Relaxed structures: Im-3m Li(110) on P63/mmc Ti3AlC2(0001)

14 cells of Li(110) on 15 of Ti3AlC2(0001), with [1-15] along [1-210]; the film is strained by +2.2% and +0.1% in the plane and −0.9% along its normal. The learned potential PET-MAD placed the film on the substrate, for up to three pairs of terminations. DFT then relaxed up to 6 Å on each side of the interface, with the rest of the substrate held and the rest of the film rigid, and the same atoms of each slab alone.

The interface (Al30C60Li70Ti90), relaxed in r2SCAN+rVV10:
250
Lattice="-4.6004 -7.9681 0 10.7343 -7.9681 0 0 0 43.2" pbc="T T F"
Al 4.604 -13.282 7.39
Al 0.004 -10.626 7.39
Al 3.07 -10.626 7.39
Al 6.138 -10.626 7.39
Al -1.53 -7.97 7.39
Al 1.537 -7.97 7.39
Al 4.604 -7.97 7.39
Al 7.671 -7.97 7.39
Al -3.063 -5.314 7.39
Al 0.004 -5.314 7.39
Al 3.071 -5.314 7.39
Al 6.138 -5.314 7.39
Al -1.53 -2.658 7.39
Al 1.537 -2.658 7.39
Al 0.004 -0.002 7.39
Ti 6.133 -14.166 9.629
Ti 1.532 -11.51 9.629
Ti 4.599 -11.51 9.629
Ti 7.666 -11.51 9.629
Ti -3.068 -8.854 9.629
Ti -0.001 -8.854 9.629
Ti 3.066 -8.854 9.629
Ti 6.133 -8.854 9.629
Ti 9.2 -8.854 9.629
Ti -1.535 -6.198 9.629
Ti 1.532 -6.198 9.629
Ti 4.599 -6.198 9.629
Ti 7.666 -6.198 9.629
Ti -0.001 -3.542 9.629
Ti 3.066 -3.542 9.629
C 3.066 -12.396 10.717
C 6.133 -12.396 10.717
C -1.534 -9.74 10.717
C 1.533 -9.74 10.717
C 4.599 -9.74 10.717
C 7.666 -9.74 10.717
C -3.068 -7.084 10.717
C -0.001 -7.084 10.717
C 3.066 -7.084 10.717
C 6.133 -7.084 10.717
C 9.2 -7.084 10.717
C -1.534 -4.428 10.717
C 1.533 -4.428 10.717
C 4.6 -4.428 10.717
C -0.001 -1.772 10.717
Ti 4.599 -13.28 11.998
Ti 7.666 -13.28 11.998
Ti -0.002 -10.624 11.998
Ti 3.065 -10.624 11.998
Ti 6.132 -10.624 11.998
Ti 9.199 -10.624 11.998
Ti -1.535 -7.968 11.998
Ti 1.532 -7.968 11.998
Ti 4.599 -7.968 11.998
Ti 7.666 -7.968 11.998
Ti 10.733 -7.968 11.998
Ti -0.002 -5.312 11.998
Ti 3.065 -5.312 11.998
Ti 6.132 -5.312 11.998
Ti 1.532 -2.656 11.998
C 6.134 -14.166 13.286
C 1.533 -11.51 13.286
C 4.6 -11.51 13.286
C 7.667 -11.51 13.286
C -3.067 -8.853 13.286
C 0 -8.854 13.286
C 3.067 -8.854 13.286
C 6.134 -8.854 13.286
C 9.201 -8.854 13.286
C -1.534 -6.197 13.286
C 1.534 -6.197 13.286
C 4.6 -6.197 13.286
C 7.667 -6.198 13.286
C 0 -3.541 13.286
C 3.067 -3.541 13.286
Ti 3.067 -12.395 14.365
Ti 6.134 -12.395 14.365
Ti -1.534 -9.739 14.365
Ti 1.534 -9.739 14.365
Ti 4.6 -9.739 14.365
Ti 7.667 -9.739 14.365
Ti -3.067 -7.083 14.365
Ti 0 -7.083 14.365
Ti 3.067 -7.083 14.365
Ti 6.134 -7.083 14.365
Ti 9.201 -7.083 14.365
Ti -1.534 -4.427 14.365
Ti 1.533 -4.427 14.365
Ti 4.6 -4.427 14.365
Ti 0 -1.771 14.365
Al 4.6 -13.28 16.645
Al 0 -10.624 16.645
Al 3.067 -10.624 16.645
Al 6.134 -10.624 16.645
Al -1.534 -7.968 16.645
Al 1.534 -7.968 16.645
Al 4.6 -7.968 16.645
Al 7.667 -7.968 16.645
Al -3.067 -5.312 16.645
Al 0 -5.312 16.645
Al 3.067 -5.312 16.645
Al 6.134 -5.312 16.645
Al -1.534 -2.656 16.645
Al 1.534 -2.656 16.645
Al 0 0 16.645
Ti 3.067 -12.395 18.926
Ti 6.134 -12.395 18.926
Ti -1.534 -9.739 18.926
Ti 1.534 -9.739 18.926
Ti 4.6 -9.739 18.926
Ti 7.667 -9.739 18.926
Ti -3.067 -7.083 18.926
Ti 0 -7.083 18.926
Ti 3.067 -7.083 18.926
Ti 6.134 -7.083 18.926
Ti 9.201 -7.083 18.926
Ti -1.534 -4.427 18.926
Ti 1.533 -4.427 18.926
Ti 4.6 -4.427 18.926
Ti 0 -1.771 18.926
C 6.132 -14.168 20.002
C 1.533 -11.508 20
C 4.6 -11.51 20
C 7.666 -11.511 20.001
C -3.068 -8.855 20.003
C 0 -8.852 20.001
C 3.067 -8.851 20
C 6.133 -8.853 20.001
C 9.199 -8.856 20.002
C -1.535 -6.199 20.001
C 1.534 -6.195 20.001
C 4.601 -6.194 20.002
C 7.666 -6.198 20
C -0.001 -3.542 20.002
C 3.067 -3.539 20.002
Ti 4.598 -13.283 21.279
Ti 0.001 -10.619 21.282
Ti 3.068 -10.62 21.278
Ti 6.134 -10.623 21.279
Ti -1.534 -7.969 21.283
Ti 1.535 -7.963 21.28
Ti 4.601 -7.96 21.281
Ti 7.666 -7.971 21.28
Ti -3.069 -5.316 21.282
Ti -0.001 -5.314 21.282
Ti 3.068 -5.305 21.284
Ti 6.135 -5.307 21.281
Ti -1.536 -2.662 21.282
Ti 1.531 -2.658 21.285
Ti -0.004 -0.007 21.283
C 3.07 -12.396 22.59
C 6.126 -12.401 22.593
C -1.532 -9.731 22.6
C 1.541 -9.73 22.589
C 4.6 -9.734 22.591
C 7.659 -9.745 22.597
C -3.072 -7.087 22.599
C 0.003 -7.08 22.591
C 3.075 -7.072 22.595
C 6.132 -7.074 22.599
C 9.197 -7.1 22.594
C -1.539 -4.433 22.594
C 1.539 -4.427 22.6
C 4.606 -4.41 22.601
C -0.002 -1.786 22.602
Ti 6.118 -14.179 23.633
Ti 1.556 -11.494 23.631
Ti 4.595 -11.506 23.629
Ti 7.651 -11.52 23.63
Ti -3.079 -8.857 23.64
Ti 9.196 -8.887 23.637
Ti 0.013 -8.846 23.634
Ti 3.073 -8.838 23.632
Ti 6.121 -8.84 23.628
Ti -1.537 -6.207 23.634
Ti 1.537 -6.202 23.638
Ti 4.599 -6.163 23.64
Ti 7.677 -6.206 23.627
Ti -0.005 -3.572 23.641
Ti 3.065 -3.519 23.644
Li 5.696 -12.61 26.23
Li 3.609 -10.409 26.241
Li -1.286 -9.198 26.221
Li 1.644 -8.167 26.213
Li -3.126 -6.941 26.203
Li -0.218 -5.945 26.226
Li 2.54 -4.817 26.239
Li 0.529 -2.276 26.231
Li 0.58 -11.39 26.265
Li 6.725 -9.497 26.284
Li 9.28 -7.779 26.252
Li 4.607 -7.255 26.268
Li 7.208 -5.543 26.293
Li -2.049 -3.732 26.254
Li 8.944 -9.821 28.724
Li 6.94 -7.532 28.721
Li 4.932 -5.252 28.733
Li 0.183 -4.172 28.74
Li 2.947 -2.943 28.747
Li 5.17 -14.285 28.807
Li 3.203 -12.049 28.817
Li 6.077 -10.986 28.806
Li 1.23 -9.813 28.768
Li 4.106 -8.751 28.814
Li -3.607 -8.596 28.77
Li -0.732 -7.547 28.76
Li 2.143 -6.482 28.772
Li -2.692 -5.274 28.766
Li 5.649 -12.667 31.179
Li 0.829 -11.528 31.179
Li 8.497 -11.528 31.179
Li 3.677 -10.39 31.179
Li -1.142 -9.252 31.179
Li 6.525 -9.252 31.179
Li 1.706 -8.114 31.179
Li 9.373 -8.114 31.179
Li -3.114 -6.975 31.179
Li 4.554 -6.975 31.179
Li -0.266 -5.837 31.179
Li 7.401 -5.837 31.179
Li 2.582 -4.699 31.179
Li 0.61 -2.422 31.179
Li 5.208 -14.37 33.579
Li 3.237 -12.093 33.579
Li 6.085 -10.954 33.579
Li 1.265 -9.816 33.579
Li 8.932 -9.816 33.579
Li -3.554 -8.678 33.579
Li 4.113 -8.678 33.579
Li -0.706 -7.54 33.579
Li 6.961 -7.54 33.579
Li 2.142 -6.401 33.579
Li -2.678 -5.263 33.579
Li 4.989 -5.263 33.579
Li 0.17 -4.125 33.579
Li 3.018 -2.986 33.579
Li 5.633 -12.654 35.926
Li 0.813 -11.515 35.926
Li 8.48 -11.515 35.926
Li 3.661 -10.377 35.926
Li -1.159 -9.239 35.926
Li 6.509 -9.239 35.926
Li 1.689 -8.101 35.926
Li 9.357 -8.101 35.926
Li -3.13 -6.962 35.926
Li 4.537 -6.962 35.926
Li -0.282 -5.824 35.926
Li 7.385 -5.824 35.926
Li 2.566 -4.686 35.926
Li 0.594 -2.409 35.926

The strained slab of Im-3m Li(110) alone (Li70), relaxed in r2SCAN+rVV10:
70
Lattice="-4.6004 -7.9681 0 10.7343 -7.9681 0 0 0 23.04" pbc="T T F"
Li 5.588 -12.639 6.786
Li 0.763 -11.507 6.776
Li 8.439 -11.51 6.775
Li 3.614 -10.373 6.788
Li -1.202 -9.225 6.781
Li 6.46 -9.234 6.783
Li 1.649 -8.093 6.778
Li 9.309 -8.098 6.775
Li -3.182 -6.954 6.777
Li 4.496 -6.952 6.78
Li -0.331 -5.822 6.783
Li 7.343 -5.814 6.779
Li 2.515 -4.68 6.78
Li 0.553 -2.403 6.779
Li 5.184 -14.37 9.127
Li 3.219 -12.095 9.132
Li 6.068 -10.957 9.134
Li 1.25 -9.816 9.129
Li 8.912 -9.824 9.13
Li -3.58 -8.674 9.128
Li 4.103 -8.682 9.13
Li -0.723 -7.541 9.132
Li 6.943 -7.54 9.13
Li 2.133 -6.407 9.13
Li -2.698 -5.266 9.128
Li 4.975 -5.255 9.131
Li 0.155 -4.13 9.128
Li 2.996 -2.982 9.128
Li 5.675 -12.682 11.519
Li 0.855 -11.544 11.519
Li 8.523 -11.544 11.519
Li 3.703 -10.406 11.519
Li -1.116 -9.267 11.519
Li 6.551 -9.267 11.519
Li 1.732 -8.129 11.519
Li 9.399 -8.129 11.519
Li -3.088 -6.991 11.519
Li 4.579 -6.991 11.519
Li -0.24 -5.853 11.519
Li 7.427 -5.853 11.519
Li 2.608 -4.714 11.519
Li 0.636 -2.438 11.519
Li 5.234 -14.385 13.919
Li 3.263 -12.108 13.919
Li 6.111 -10.97 13.919
Li 1.291 -9.832 13.919
Li 8.958 -9.832 13.919
Li -3.528 -8.693 13.919
Li 4.139 -8.693 13.919
Li -0.681 -7.555 13.919
Li 6.987 -7.555 13.919
Li 2.167 -6.417 13.919
Li -2.652 -5.278 13.919
Li 5.015 -5.279 13.919
Li 0.196 -4.14 13.919
Li 3.044 -3.002 13.919
Li 5.658 -12.669 16.265
Li 0.839 -11.531 16.265
Li 8.506 -11.531 16.265
Li 3.687 -10.393 16.265
Li -1.133 -9.254 16.265
Li 6.535 -9.254 16.265
Li 1.715 -8.116 16.265
Li 9.383 -8.116 16.265
Li -3.104 -6.978 16.265
Li 4.563 -6.978 16.265
Li -0.256 -5.839 16.265
Li 7.411 -5.839 16.265
Li 2.591 -4.701 16.265
Li 0.62 -2.424 16.265

The interface (Al30C60Li70Ti90), relaxed in r2SCAN+rVV10:
250
Lattice="-4.6004 -7.9681 0 10.7343 -7.9681 0 0 0 43.2" pbc="T T F"
Ti 3.066 -12.394 7.549
Ti 6.133 -12.394 7.549
Ti -1.535 -9.738 7.549
Ti 1.532 -9.738 7.549
Ti 4.599 -9.738 7.549
Ti 7.666 -9.738 7.549
Ti -3.068 -7.082 7.549
Ti -0.001 -7.082 7.549
Ti 3.066 -7.082 7.549
Ti 6.133 -7.082 7.549
Ti 9.2 -7.082 7.549
Ti -1.535 -4.426 7.549
Ti 1.532 -4.426 7.549
Ti 4.599 -4.426 7.549
Ti -0.001 -1.77 7.549
C 6.134 -14.166 8.588
C 1.533 -11.509 8.588
C 4.6 -11.509 8.588
C 7.667 -11.509 8.588
C -3.067 -8.853 8.588
C 0 -8.853 8.588
C 3.067 -8.853 8.588
C 6.134 -8.853 8.588
C 9.201 -8.853 8.588
C -1.534 -6.197 8.588
C 1.533 -6.197 8.588
C 4.6 -6.197 8.588
C 7.667 -6.197 8.588
C 0 -3.541 8.588
C 3.067 -3.541 8.588
Ti 4.599 -13.279 9.906
Ti 7.666 -13.279 9.906
Ti -0.002 -10.623 9.906
Ti 3.065 -10.623 9.906
Ti 6.132 -10.623 9.906
Ti 9.199 -10.623 9.906
Ti -1.535 -7.967 9.906
Ti 1.532 -7.967 9.906
Ti 4.599 -7.967 9.906
Ti 7.666 -7.967 9.906
Ti 10.733 -7.967 9.906
Ti -0.002 -5.311 9.906
Ti 3.065 -5.311 9.906
Ti 6.132 -5.311 9.906
Ti 1.532 -2.655 9.906
C 3.068 -12.395 11.184
C 6.135 -12.395 11.184
C -1.532 -9.739 11.184
C 1.534 -9.739 11.184
C 4.601 -9.739 11.184
C 7.668 -9.739 11.184
C -3.066 -7.083 11.184
C 0.001 -7.083 11.184
C 3.068 -7.083 11.184
C 6.135 -7.083 11.184
C 9.202 -7.083 11.184
C -1.532 -4.426 11.184
C 1.535 -4.426 11.184
C 4.601 -4.426 11.184
C 0.001 -1.77 11.184
Ti 6.134 -14.166 12.257
Ti 1.533 -11.51 12.257
Ti 4.6 -11.51 12.257
Ti 7.667 -11.51 12.257
Ti -3.067 -8.853 12.257
Ti 0 -8.854 12.257
Ti 3.067 -8.854 12.257
Ti 6.134 -8.854 12.257
Ti 9.201 -8.854 12.257
Ti -1.534 -6.197 12.257
Ti 1.534 -6.197 12.257
Ti 4.6 -6.197 12.257
Ti 7.667 -6.198 12.257
Ti 0 -3.541 12.257
Ti 3.067 -3.541 12.257
Al 4.6 -13.28 14.537
Al 0 -10.624 14.537
Al 3.067 -10.624 14.537
Al 6.134 -10.624 14.537
Al -1.534 -7.968 14.537
Al 1.534 -7.968 14.537
Al 4.6 -7.968 14.537
Al 7.667 -7.968 14.537
Al -3.067 -5.312 14.537
Al 0 -5.312 14.537
Al 3.067 -5.312 14.537
Al 6.134 -5.312 14.537
Al -1.534 -2.656 14.537
Al 1.534 -2.656 14.537
Al 0 0 14.537
Ti 6.134 -14.166 16.818
Ti 1.533 -11.51 16.818
Ti 4.6 -11.51 16.818
Ti 7.667 -11.51 16.818
Ti -3.067 -8.853 16.818
Ti 0 -8.854 16.818
Ti 3.067 -8.854 16.818
Ti 6.134 -8.854 16.818
Ti 9.201 -8.854 16.818
Ti -1.534 -6.197 16.818
Ti 1.534 -6.197 16.818
Ti 4.6 -6.197 16.818
Ti 7.667 -6.198 16.818
Ti 0 -3.541 16.818
Ti 3.067 -3.541 16.818
C 3.067 -12.395 17.896
C 6.134 -12.395 17.896
C -1.534 -9.739 17.896
C 1.534 -9.739 17.896
C 4.6 -9.739 17.896
C 7.667 -9.739 17.896
C -3.067 -7.083 17.896
C 0 -7.083 17.896
C 3.067 -7.083 17.896
C 6.134 -7.083 17.896
C 9.201 -7.083 17.896
C -1.534 -4.427 17.896
C 1.533 -4.427 17.896
C 4.6 -4.427 17.896
C 0 -1.771 17.896
Ti 4.599 -13.288 19.182
Ti 0.004 -10.615 19.186
Ti 3.063 -10.627 19.19
Ti 6.13 -10.633 19.188
Ti 9.197 -10.625 19.19
Ti -1.528 -7.963 19.185
Ti 1.537 -7.963 19.195
Ti 4.596 -7.976 19.185
Ti 7.666 -7.977 19.182
Ti -3.065 -5.312 19.186
Ti 0.001 -5.309 19.192
Ti 3.069 -5.309 19.186
Ti 6.132 -5.313 19.178
Ti 1.534 -2.656 19.184
Ti 0 -0.004 19.182
C 6.135 -14.178 20.464
C 1.54 -11.497 20.473
C 4.591 -11.533 20.477
C 7.659 -11.509 20.48
C -3.068 -8.854 20.462
C 3.069 -8.852 20.493
C 6.115 -8.874 20.472
C 9.195 -8.864 20.474
C 0.008 -8.837 20.484
C -1.528 -6.186 20.482
C 1.541 -6.193 20.483
C 4.603 -6.189 20.461
C 7.666 -6.217 20.463
C -0.003 -3.543 20.481
C 3.069 -3.533 20.463
Ti 3.056 -12.435 21.545
Ti 6.131 -12.422 21.549
Ti -1.535 -9.727 21.539
Ti -3.06 -7.088 21.541
Ti 6.124 -7.102 21.524
Ti 9.21 -7.102 21.545
Ti 4.61 -4.402 21.536
Ti 0.006 -1.776 21.55
Ti 4.588 -9.78 21.559
Ti 1.536 -9.722 21.572
Ti 7.647 -9.737 21.563
Ti 0.004 -7.062 21.57
Ti 3.095 -7.065 21.562
Ti -1.546 -4.412 21.567
Ti 1.545 -4.422 21.556
Al 4.632 -13.35 23.832
Al 6.152 -10.787 23.84
Al -0.067 -10.495 23.811
Al 4.661 -8.199 23.823
Al -4.462 -8.035 23.806
Al -1.516 -7.986 23.832
Al 7.623 -7.816 23.805
Al 5.916 -5.491 23.768
Al -3.072 -5.415 23.844
Al 3.161 -5.166 23.811
Al 1.619 -2.65 23.816
Al 2.762 -10.961 23.88
Al 9.132 -10.401 23.868
Al 1.634 -7.584 23.893
Al -0.045 -5.102 23.867
Li 2.857 -13.407 26.017
Li 4.396 -10.281 26.014
Li 7.279 -9.577 26.02
Li 1.601 -9.4 25.973
Li 9.336 -7.514 25.991
Li -0.081 -6.883 26.036
Li 3.7 -6.889 26.035
Li 1.692 -4.507 26.042
Li -1.747 -4.267 26.038
Li 4.883 -4.091 26.008
Li 0.089 -1.994 26.032
Li 6.071 -12.647 26.089
Li -1.504 -9.671 26.077
Li -3.034 -7.162 26.073
Li 6.864 -7.653 28.374
Li 3.254 -12.169 28.526
Li 8.908 -9.965 28.5
Li 1.976 -6.682 28.483
Li 0.042 -4.353 28.538
Li 5.161 -14.518 28.588
Li 6.14 -11.139 28.598
Li 1.111 -10.127 28.616
Li 4.02 -8.885 28.584
Li -0.831 -7.873 28.597
Li -2.724 -5.546 28.579
Li 4.893 -5.452 28.621
Li 2.882 -3.262 28.557
Li 0.976 -0.914 28.578
Li 5.575 -12.883 31
Li 0.755 -11.744 31
Li 8.423 -11.744 31
Li 3.603 -10.606 31
Li -1.216 -9.468 31
Li 6.451 -9.468 31
Li 1.631 -8.329 31
Li 9.299 -8.329 31
Li -3.188 -7.191 31
Li 4.479 -7.191 31
Li -0.34 -6.053 31
Li 7.327 -6.053 31
Li 2.508 -4.915 31
Li 0.536 -2.638 31
Li 5.134 -14.585 33.4
Li 3.163 -12.309 33.4
Li 6.011 -11.17 33.4
Li 1.191 -10.032 33.4
Li 8.858 -10.032 33.4
Li 4.039 -8.894 33.4
Li -0.781 -7.755 33.4
Li 6.887 -7.755 33.4
Li 2.067 -6.617 33.4
Li -2.752 -5.479 33.4
Li 4.915 -5.479 33.4
Li 0.096 -4.34 33.4
Li 2.944 -3.202 33.4
Li 0.972 -0.926 33.4
Li 5.558 -12.87 35.746
Li 0.739 -11.731 35.746
Li 8.406 -11.731 35.746
Li 3.587 -10.593 35.746
Li -1.233 -9.455 35.746
Li 6.435 -9.455 35.746
Li 1.615 -8.316 35.746
Li 9.283 -8.316 35.746
Li -3.204 -7.178 35.746
Li 4.463 -7.178 35.746
Li -0.357 -6.04 35.746
Li 7.311 -6.04 35.746
Li 2.491 -4.901 35.746
Li 0.52 -2.625 35.746
